Relaxed structures from a DFT study of a vacancy of Se in free-standing monolayer WSe2 (2H) under 4% biaxial tension

They can include metastable forms and reference structures, such as a clean host or a free molecule. Learned potentials proposed many of the starting structures, and made any amorphous part.

A slab (Se71W36, charge -2, net moment 2 μB), relaxed in rev-vdW-DF2:
107
Lattice="20.6193 0 0 -10.3097 17.8569 0 0 0 19" pbc="T T F"
Se -0.028 2 7.78
Se 3.428 1.989 7.886
Se 6.865 1.987 7.941
Se 10.306 1.986 7.948
Se 13.742 1.986 7.934
Se 17.162 1.989 7.866
Se 1.712 4.899 7.917
Se -1.733 4.975 7.866
Se 5.143 4.953 7.947
Se 15.456 4.965 7.925
Se -3.441 7.939 7.934
Se 0.003 7.925 7.927
Se 3.431 7.916 7.95
Se -5.159 10.915 7.948
Se -1.715 10.908 7.942
Se 1.724 10.906 7.949
Se -6.88 13.894 7.941
Se -3.432 13.884 7.939
Se 0.006 13.885 7.944
Se 3.445 13.887 7.949
Se 6.888 13.904 7.95
Se 10.31 13.903 7.947
Se -8.601 16.87 7.887
Se -5.144 16.858 7.916
Se -1.712 16.863 7.939
Se 1.724 16.864 7.942
Se 5.166 16.868 7.927
Se 8.642 16.901 7.917
Se 8.582 4.961 7.956
Se 12.02 4.962 7.95
Se 6.866 7.935 7.962
Se 10.302 7.941 7.96
Se 13.74 7.942 7.95
Se 5.159 10.91 7.961
Se 8.589 10.92 7.962
Se 12.022 10.92 7.956
W -1.703 2.967 9.432
W 3.424 0.007 9.521
W 17.209 0.035 9.53
W 0.091 0.137 9.492
W 1.646 2.829 9.491
W 15.48 2.976 9.546
W -3.429 5.938 9.546
W -0.017 5.912 9.529
W 10.313 -0.002 9.574
W 13.76 0.003 9.565
W 5.123 2.961 9.564
W 8.582 2.972 9.58
W 12.031 2.974 9.576
W 3.411 5.915 9.565
W 6.857 5.944 9.586
W 10.304 5.953 9.587
W 13.749 5.951 9.573
W -5.152 8.927 9.576
W -1.714 8.915 9.565
W 1.711 8.912 9.573
W 5.143 8.919 9.59
W 8.585 8.932 9.593
W 12.025 8.933 9.587
W -6.875 11.915 9.58
W -3.433 11.902 9.574
W 0.003 11.899 9.575
W 3.437 11.904 9.584
W 6.875 11.92 9.59
W 10.309 11.922 9.586
W -8.594 14.916 9.564
W -5.154 14.885 9.563
W -1.715 14.879 9.571
W 1.724 14.881 9.575
W 5.165 14.895 9.573
W 8.611 14.921 9.566
W -3.44 17.854 9.563
Se 17.272 2.003 11.146
Se 1.653 4.819 11.142
Se -1.69 4.873 11.146
Se 8.68 16.992 11.142
Se 3.35 1.948 11.177
Se 6.846 1.976 11.2
Se 10.309 1.981 11.207
Se 13.772 1.986 11.195
Se 5.122 4.937 11.204
Se 15.482 4.95 11.187
Se 8.58 4.954 11.215
Se 12.033 4.957 11.209
Se -3.425 7.913 11.194
Se -0.004 7.887 11.184
Se 3.412 7.9 11.208
Se 6.861 7.93 11.22
Se 10.307 7.938 11.22
Se 13.752 7.933 11.209
Se -5.153 10.915 11.207
Se -1.715 10.898 11.202
Se 1.716 10.899 11.207
Se 5.153 10.914 11.217
Se 8.591 10.926 11.22
Se 12.028 10.925 11.215
Se -6.88 13.916 11.2
Se -3.439 13.892 11.2
Se 0.002 13.887 11.204
Se 3.447 13.897 11.208
Se 6.892 13.928 11.208
Se 10.313 13.928 11.205
Se -5.177 16.877 11.178
Se -1.722 16.865 11.2
Se 1.732 16.869 11.202
Se 5.195 16.893 11.184
Se -8.603 16.957 11.178
